Relaxed surfaces of LiInTeS (I212121)

Miller indices refer to the conventional cell with roughly a = 6.0 Å, b = 6.2 Å, c = 11.9 Å. A slab's termination, or an adsorbate's site, needn't be the most stable one. Unless it was free, the lattice is the bulk crystal's, which may come from another functional.

A (114) slab (10 In, 10 Li, 10 S and 10 Te atoms), relaxed in r2SCAN+rVV10 with the first 13 atoms held:
40
Lattice="8.5895 0 0 3.8935 10.4013 0 0 0 26.6352" pbc="T T F"
Li 1.124 1.835 11.224
Li 3.171 4.812 11.773
Te 7.509 7.764 12.02
In 7.466 5.003 12.052
Te 2.927 7.515 12.19
S 5.45 0.723 13.281
S 1.293 0.615 13.355
In 5.218 8.506 13.37
Li 9.513 8.698 13.649
Li 7.666 1.273 14.198
Te 3.415 4.225 14.445
In 3.372 1.464 14.478
Te 7.422 3.977 14.615
Te 3.231 3.253 7.69
S 5.003 7.379 8.376
S 9.584 7.411 8.454
Li 5.126 5.13 8.836
In 10.192 5.158 8.866
Li 7.159 7.987 9.151
Te 7.707 0.808 9.433
Te 3.145 1.124 9.454
In 3.155 8.418 9.529
In 5.524 1.577 10.92
S 5.453 4.091 10.928
S 9.559 4.159 10.998
In 9.723 4.983 15.8
S 9.638 7.512 15.81
S 5.218 7.682 15.751
Li 5.433 5.266 16.104
Li 7.418 8.124 16.684
Te 7.92 0.688 16.844
Te 3.441 0.476 17.119
In 3.124 8.279 17.068
In 5.667 2.064 17.542
Li 1.336 2.026 18.054
S 9.858 4.324 18.148
S 5.648 4.281 18.275
Li 3.465 4.96 18.823
In 8.835 6.737 18.94
Te 3.098 7.546 19.665

A (001) slab (12 In, 12 Li, 12 S and 12 Te atoms), relaxed in r2SCAN+rVV10:
48
Lattice="6.2139 0 0 0 11.8602 0 0 0 31.9787" pbc="T T F"
Te 2.467 1.944 7.233
Te 0.57 3.958 7.237
In 5.385 9.69 8.689
In 4.622 2.955 8.81
Li 1.537 0.105 9.141
Li 1.482 5.774 9.176
S 6.159 7.414 9.958
S 3.121 10.375 10.006
S 5.962 1.357 10.17
S 3.287 4.563 10.16
Li 1.505 2.969 11.127
Li 1.589 8.828 11.141
In 4.776 6.084 11.514
In 4.452 11.761 11.581
Te 6.202 4.266 13.041
Te 6.179 10.142 13.02
Te 3.012 1.707 13.06
Te 3.126 7.65 13.085
In 1.464 0.003 14.585
In 1.573 5.921 14.583
Li 4.613 2.972 14.892
Li 4.672 8.91 14.955
S 0.003 1.483 15.989
S 2.981 4.417 16.012
S 0.117 7.413 15.989
S 2.981 10.408 15.967
Li 4.672 5.915 17.024
Li 4.613 11.853 17.087
In 1.464 2.962 17.394
In 1.573 8.904 17.396
Te 3.012 1.258 18.918
Te 3.126 7.175 18.893
Te 6.202 10.559 18.937
Te 6.179 4.683 18.959
In 4.452 3.065 20.397
In 4.776 8.742 20.464
Li 1.589 5.998 20.838
Li 1.505 11.856 20.851
S 5.962 1.608 21.808
S 3.287 10.262 21.819
S 3.121 4.45 21.972
S 6.159 7.411 22.021
Li 1.537 2.86 22.838
Li 1.482 9.052 22.802
In 4.622 0.01 23.168
In 5.385 5.135 23.29
Te 2.467 1.021 24.746
Te 0.57 10.867 24.742

A (112) slab (12 In, 12 Li, 12 S and 12 Te atoms), relaxed in r2SCAN+rVV10 with the first 24 atoms held:
48
Lattice="8.5895 0 0 -0.4013 14.5566 0 0 0 24.7368" pbc="T T F"
Li 0.723 3.563 10.361
Li 0.522 10.841 10.361
In 5.017 3.289 10.56
In 7.064 6.825 10.636
In 4.817 10.568 10.56
In 6.864 14.104 10.636
Li 2.77 6.552 10.835
Li 2.569 13.83 10.835
Te 0.479 3.226 13.076
S 7.033 6.915 13.144
Te 0.278 10.504 13.076
S 6.832 14.194 13.144
Te 5.06 3.403 13.319
S 2.601 6.993 13.25
Te 4.86 10.682 13.319
S 2.4 14.271 13.25
Li 4.817 6.091 13.826
Li 4.616 13.37 13.826
In 0.522 5.818 14.026
In 0.321 13.096 14.026
In 2.77 2.076 14.101
In 2.569 9.354 14.101
Li 7.064 1.802 14.301
Li 6.864 9.081 14.301
In 2.652 6.064 7.711
Li 7.152 9.561 8.58
Li 7.309 2.16 8.677
Te 4.868 7.994 9.416
Te 4.986 0.729 9.509
Te 0.688 8.017 9.523
Te 0.848 0.816 9.597
S 7.082 4.43 9.797
S 6.912 11.688 9.806
S 2.94 4.444 9.879
S 2.788 11.679 9.889
In 6.42 4.352 16.369
S 2.73 2.357 16.608
S 2.518 9.282 16.614
S 6.754 1.872 16.75
S 6.754 9.518 16.703
Te 0.247 5.547 16.803
Te 4.092 5.642 16.84
In 4.768 8.297 16.816
In 4.532 0.78 16.857
Te 3.457 12.697 16.902
Te 0.719 13.067 16.871
Li 0.634 1.275 16.987
Li 0.212 8.388 17.017
